Relaxed surfaces of MnV (Pm-3m)

Miller indices refer to the conventional cell with roughly a = 2.9 Å. A slab's termination, or an adsorbate's site, needn't be the most stable one. Unless it was free, the lattice is the bulk crystal's, which may come from another functional.

A (110) slab (7 Mn and 7 V atoms, net moment 3.3 μB), relaxed in r2SCAN:
14
Lattice="2.975 0 0 0 4.2073 0 0 0 27.1818" pbc="T T F"
V 1.487 0 7.158
Mn 0 2.104 7.355
Mn 0 0 9.362
V 1.487 2.104 9.375
V 1.487 0 11.485
Mn 0 2.104 11.491
Mn 0 0 13.591
V 1.487 2.104 13.591
V 1.487 0 15.697
Mn 0 2.104 15.691
Mn 0 0 17.82
V 1.487 2.104 17.806
Mn 0 2.104 19.826
V 1.487 0 20.023

A (100) slab (5 Mn and 5 V atoms, net moment 1.7 μB), relaxed in r2SCAN with the first 4 atoms held:
10
Lattice="2.975 0 0 0 2.975 0 0 0 27.9475" pbc="T T F"
V 1.487 1.487 11.742
Mn 0 0 13.23
V 1.487 1.487 14.717
Mn 0 0 16.205
Mn 0 0 7.199
V 1.487 1.487 8.717
Mn 0 0 10.237
V 1.487 1.487 17.682
Mn 0 0 19.183
V 1.487 1.487 20.623

A (211) slab (9 Mn and 9 V atoms, net moment 4.8 μB), relaxed in r2SCAN:
18
Lattice="4.2073 0 0 0 5.1528 0 0 0 24.2763" pbc="T T F"
V 0 4.24 7.232
Mn 0 1.599 7.348
V 2.104 2.565 8.413
Mn 2.104 5.123 8.527
V 0 0.849 9.706
Mn 0 3.426 9.673
Mn 2.104 1.719 10.914
V 2.104 4.284 10.92
Mn 0 0 12.138
V 0 2.576 12.138
V 2.104 0.869 13.357
Mn 2.104 3.434 13.363
Mn 0 1.727 14.603
V 0 4.304 14.57
Mn 2.104 0.029 15.749
V 2.104 2.588 15.863
Mn 0 3.553 16.928
V 0 0.912 17.044

A (111) slab (7 Mn and 7 V atoms, net moment 3.4 μB), relaxed in r2SCAN with the first 6 atoms held:
14
Lattice="4.2073 0 0 2.1036 3.6436 0 0 0 25.7245" pbc="T T F"
Mn 2.104 1.215 10.715
V 4.207 2.429 11.574
Mn 0 0 12.433
V 2.104 1.215 13.292
Mn 4.207 2.429 14.15
V 0 0 15.009
Mn 0 0 7.311
V 2.104 1.215 8.116
Mn 4.207 2.429 8.962
V 0 0 9.87
Mn 2.104 1.215 15.887
V 4.207 2.429 16.779
Mn 0 0 17.477
V 2.104 1.215 18.416

A (210) slab (8 Mn and 8 V atoms, net moment 4.3 μB), relaxed in r2SCAN with the first 6 atoms held:
16
Lattice="2.975 0 0 0 6.6523 0 0 0 24.5384" pbc="T T F"
V 1.487 3.326 10.606
Mn 0 5.322 11.271
V 1.487 0.665 11.937
Mn 0 2.661 12.602
V 1.487 4.657 13.267
Mn 0 0 13.932
Mn 0 6.546 7.265
V 1.487 2.024 7.82
Mn 0 3.971 8.66
V 1.487 5.987 9.242
Mn 0 1.333 9.899
V 1.487 1.997 14.591
Mn 0 4.001 15.25
V 1.487 5.968 15.989
Mn 0 1.396 16.529
V 1.487 3.367 17.242

A (221) slab (11 Mn and 11 V atoms, net moment 5.7 μB), relaxed in r2SCAN with the first 8 atoms held:
22
Lattice="4.2073 0 0 2.1036 6.3109 0 0 0 24.9725" pbc="T T F"
V 4.207 3.506 10.751
Mn 2.104 4.908 11.247
V 2.104 0 11.742
Mn 4.207 1.402 12.238
V 2.104 2.805 12.734
Mn 4.207 4.207 13.23
V 2.104 5.61 13.726
Mn 2.104 0.701 14.222
Mn 4.207 0.037 7.344
V 2.104 1.454 7.722
Mn 4.207 2.791 8.328
V 2.104 4.201 8.726
Mn 4.207 5.615 9.251
V 4.207 0.702 9.758
Mn 2.104 2.099 10.245
V 4.207 2.102 14.726
Mn 2.104 3.496 15.261
V 4.207 4.913 15.742
Mn 2.104 6.303 16.1
V 2.104 1.32 16.803
Mn 4.207 2.786 17.137
V 2.104 4.328 17.673
